Relaxed crystal structures

MnCr2S4 (C2/m), relaxed in r2SCAN:
{"group": "C2/m", "cell": {"a": 13.15, "b": 3.504, "c": 5.972, "beta": 117.55}, "sites": [["Mn", "2a", 0, 0, 0], ["Cr", "4i", 0.2571, 0, 0.2411], ["S", "4i", 0.1299, 0, 0.7982], ["S", "4i", 0.3597, 0, 0.6996]]}

MnCrF5 (C2/c), relaxed in r2SCAN:
{"group": "C2/c", "cell": {"a": 8.596, "b": 6.28, "c": 7.365, "beta": 115.43}, "sites": [["Cr", "4a", 0, 0, 0], ["Mn", "4e", 0, 0.5363, 0.25], ["F", "4e", 0, 0.9081, 0.25], ["F", "8f", -0.0194, 0.2989, 0.0339], ["F", "8f", 0.2417, 1.0343, 0.1287]]}

MnCrO3 (P-1), relaxed in r2SCAN:
{"group": "P-1", "cell": {"a": 5.265, "b": 5.615, "c": 5.413, "alpha": 52.26, "beta": 55.78, "gamma": 56.28}, "sites": [["Mn", "2i", 0.3401, 0.3578, 0.3584], ["Cr", "2i", 0.1572, 0.1533, 0.1544], ["O", "2i", 0.569, 0.9152, 0.245], ["O", "2i", 0.2556, 0.5528, 0.9458], ["O", "2i", 0.9652, 0.2301, 0.5535]]}

MnCrO4 (Cmmm), relaxed in r2SCAN:
{"group": "Cmmm", "cell": {"a": 6.221, "b": 6.264, "c": 2.869}, "sites": [["Mn", "2a", 0, 0, 0], ["Cr", "2c", 0.5, 0, 0.5], ["O", "4g", 0.3045, 0, 0], ["O", "4j", 0, 0.1937, 0.5]]}

CrSBr (Pmmn), relaxed in r2SCAN:
{"group": "Pmmn", "origin": 2, "cell": {"a": 3.539, "b": 4.756, "c": 8.389}, "sites": [["Cr", "2b", 0.25, 0.75, 0.1213], ["S", "2a", 0.25, 0.25, 0.0706], ["Br", "2a", 0.25, 0.25, 0.6659]]}

Cr2S3 (Fddd), relaxed in r2SCAN:
{"group": "Fddd", "origin": 2, "cell": {"a": 9.737, "b": 7.053, "c": 20.649}, "sites": [["Cr", "16g", 0.125, 0.125, 0.0403], ["Cr", "16g", 0.125, 0.125, 0.3758], ["S", "16f", 0.125, 0.3521, 0.125], ["S", "32h", 0.3706, 0.1344, 0.0457]]}

MnCrF6 (R-3), relaxed in r2SCAN:
{"group": "R-3", "cell": {"a": 4.959, "c": 13.375}, "sites": [["Cr", "3a", 0, 0, 0], ["Mn", "3b", 0, 0, 0.5], ["F", "18f", 0.2925, 0.3306, 0.0827]]}

MnCrF6 (P-1), relaxed in r2SCAN:
{"group": "P-1", "cell": {"a": 5.287, "b": 5.382, "c": 5.228, "alpha": 56.46, "beta": 55.98, "gamma": 54.69}, "sites": [["Cr", "1a", 0, 0, 0], ["Mn", "1h", 0.5, 0.5, 0.5], ["F", "2i", 0.3699, 0.1074, 0.7624], ["F", "2i", 0.7483, 0.3766, 0.1272], ["F", "2i", 0.1225, 0.7464, 0.3828]]}

Cr2S3 (R-3c), relaxed in r2SCAN:
{"group": "R-3c", "cell": {"a": 6.037, "c": 16.259}, "sites": [["Cr", "12c", 0, 0, 0.3464], ["S", "18e", 0.3066, 0, 0.25]]}

Cr2S3 (Pbcn), relaxed in r2SCAN:
{"group": "Pbcn", "cell": {"a": 8.725, "b": 6.083, "c": 6.265}, "sites": [["Cr", "8d", 0.1034, 0.2518, 0.0386], ["S", "8d", 0.1535, 0.3905, 0.3985], ["S", "4c", 0, 0.9491, 0.25]]}

MnCr2O5 (C2/c), relaxed in r2SCAN:
{"group": "C2/c", "cell": {"a": 9.728, "b": 4.918, "c": 7.009, "beta": 112.38}, "sites": [["Mn", "4a", 0, 0, 0], ["Cr", "8f", 0.1242, 0.4904, 0.2169], ["O", "8f", 0.9176, 0.3319, 0.0504], ["O", "8f", 0.8134, 0.8469, 0.8509], ["O", "4e", 0, 0.8137, 0.25]]}

Cr2S3 (R-3), relaxed in r2SCAN:
{"group": "R-3", "cell": {"a": 5.957, "c": 16.807}, "sites": [["Cr", "3a", 0, 0, 0], ["Cr", "3b", 0, 0, 0.5], ["Cr", "6c", 0, 0, 0.3265], ["S", "18f", 0.3391, -0.0086, 0.2534]]}

Cr4OS5 (C2), relaxed in r2SCAN:
{"group": "C2", "cell": {"a": 10.167, "b": 5.778, "c": 6.167, "beta": 120.88}, "sites": [["Cr", "4c", 0.0806, 0, 0.802], ["Cr", "4c", 0.0905, 0.4623, 0.2649], ["O", "2a", 0, 0.1868, 0], ["S", "2b", 0, 0.2938, 0.5], ["S", "4c", 0.1563, 0.8212, 0.501], ["S", "4c", 0.1591, 0.6348, 0.995]]}
